Relaxed structures: Fm-3m Co2FeAl(110) on Pm-3m MgPd(110)

2 cells of Co2FeAl(110) on 3 of MgPd(110), with [001] along [1-11]; the film is strained by −3.6% and −3.6% in the plane and +3.9% along its normal. The learned potential PET-MAD placed the film on the substrate, for up to three pairs of terminations. DFT then relaxed up to 6 Å on each side of the interface, with the rest of the substrate held and the rest of the film rigid, and the same atoms of each slab alone.

The interface (12 Al, 24 Co, 12 Fe, 18 Mg and 18 Pd atoms), relaxed in r2SCAN+rVV10:
84
Lattice="3.1422 4.4437 0 -6.2844 4.4437 0 0 0 38.4" pbc="T T F"
Mg -3.143 2.223 7.299
Mg 0 2.223 7.299
Mg -3.143 6.667 7.299
Pd -4.713 4.445 7.529
Pd -1.571 4.445 7.529
Pd 1.571 4.445 7.529
Pd -1.571 2.221 9.59
Mg -3.142 4.442 9.625
Mg 0 4.442 9.625
Pd -4.713 6.665 9.59
Pd -1.571 6.665 9.59
Mg -3.142 8.886 9.625
Mg -3.142 2.222 11.809
Mg 0 2.222 11.809
Pd -4.713 4.444 11.809
Pd -1.571 4.444 11.809
Pd 1.571 4.444 11.809
Mg -3.142 6.666 11.809
Mg 0.001 0.005 14.011
Pd -1.568 2.228 14.025
Pd 1.571 2.227 14.023
Mg -3.145 4.445 14.019
Mg 0.004 4.453 14.018
Pd -1.572 6.67 14.025
Pd -4.733 4.443 16.216
Pd -1.568 4.458 16.202
Pd 1.593 4.472 16.216
Mg -3.139 2.237 16.264
Mg 0.017 2.25 16.257
Mg -3.156 6.665 16.256
Mg -3.148 4.424 18.413
Mg 0.012 4.508 18.413
Mg -0.001 0.021 18.461
Pd 1.574 2.241 18.492
Pd -1.513 2.264 18.501
Pd -1.621 6.671 18.498
Co 0.788 1.162 20.759
Fe -0.029 3.346 20.827
Co 2.327 3.332 20.76
Al -4.724 3.377 20.759
Co -2.369 3.37 20.787
Fe -3.14 5.591 20.825
Co -0.801 5.564 20.787
Al 1.555 5.56 20.76
Fe -0.013 0.025 22.785
Fe -3.156 2.247 22.796
Co -0.805 2.233 22.811
Al 1.558 2.247 22.82
Co -3.941 4.469 22.807
Al -1.585 4.468 22.815
Co 0.772 4.469 22.808
Co -2.365 6.704 22.809
Co 0.773 1.136 24.837
Co -2.37 3.361 24.842
Fe -0.015 3.357 24.847
Co 2.342 3.358 24.837
Fe -3.154 5.581 24.847
Co -0.8 5.577 24.842
Al -1.585 1.135 24.852
Al -4.726 3.359 24.851
Fe -0.013 0.025 26.873
Fe -3.156 2.247 26.873
Co -0.799 2.247 26.873
Al 1.558 2.247 26.873
Co -3.941 4.469 26.873
Al -1.584 4.469 26.873
Co 0.772 4.469 26.873
Co -2.37 6.691 26.873
Al -1.585 1.136 28.947
Co 0.772 1.136 28.947
Al -4.727 3.358 28.947
Co -2.37 3.358 28.947
Fe -0.013 3.358 28.947
Co 2.343 3.358 28.947
Fe -3.156 5.58 28.947
Co -0.799 5.58 28.947
Fe -0.013 0.025 31.02
Fe -3.156 2.247 31.02
Co -0.799 2.247 31.02
Al 1.558 2.247 31.02
Co -3.941 4.469 31.02
Al -1.584 4.469 31.02
Co 0.772 4.469 31.02
Co -2.37 6.691 31.02

The strained slab of Fm-3m Co2FeAl(110) alone (12 Al, 24 Co and 12 Fe atoms), relaxed in r2SCAN+rVV10:
48
Lattice="3.1422 4.4437 0 -6.2844 4.4437 0 0 0 24" pbc="T T F"
Al -1.584 1.139 6.813
Al -4.726 3.361 6.813
Co 0.776 1.143 6.947
Co -2.366 3.365 6.947
Co 2.341 3.357 6.947
Co -0.801 5.578 6.947
Fe -0.013 3.361 6.996
Fe -3.155 5.583 6.996
Fe -0.013 0.028 8.953
Fe -3.155 2.25 8.953
Co -0.805 2.24 8.95
Al 1.559 2.25 8.989
Co -3.948 4.462 8.95
Al -1.584 4.472 8.989
Co 0.78 4.482 8.95
Co -2.362 6.704 8.95
Al -1.584 1.139 11.009
Co 0.773 1.139 10.999
Al -4.726 3.361 11.009
Co -2.369 3.361 10.999
Fe -0.012 3.361 11.003
Co 2.344 3.361 10.999
Fe -3.155 5.583 11.003
Co -0.798 5.583 10.999
Fe -0.013 0.028 13.037
Fe -3.155 2.25 13.037
Co -0.798 2.25 13.037
Al 1.559 2.25 13.037
Co -3.94 4.472 13.037
Al -1.584 4.472 13.037
Co 0.773 4.472 13.037
Co -2.369 6.694 13.037
Al -1.584 1.139 15.11
Co 0.773 1.139 15.11
Al -4.726 3.361 15.11
Co -2.369 3.361 15.11
Fe -0.013 3.361 15.11
Co 2.344 3.361 15.11
Fe -3.155 5.583 15.11
Co -0.798 5.583 15.11
Fe -0.013 0.028 17.184
Fe -3.155 2.25 17.184
Co -0.798 2.25 17.184
Al 1.559 2.25 17.184
Co -3.94 4.472 17.184
Al -1.584 4.472 17.184
Co 0.773 4.472 17.184
Co -2.369 6.694 17.184
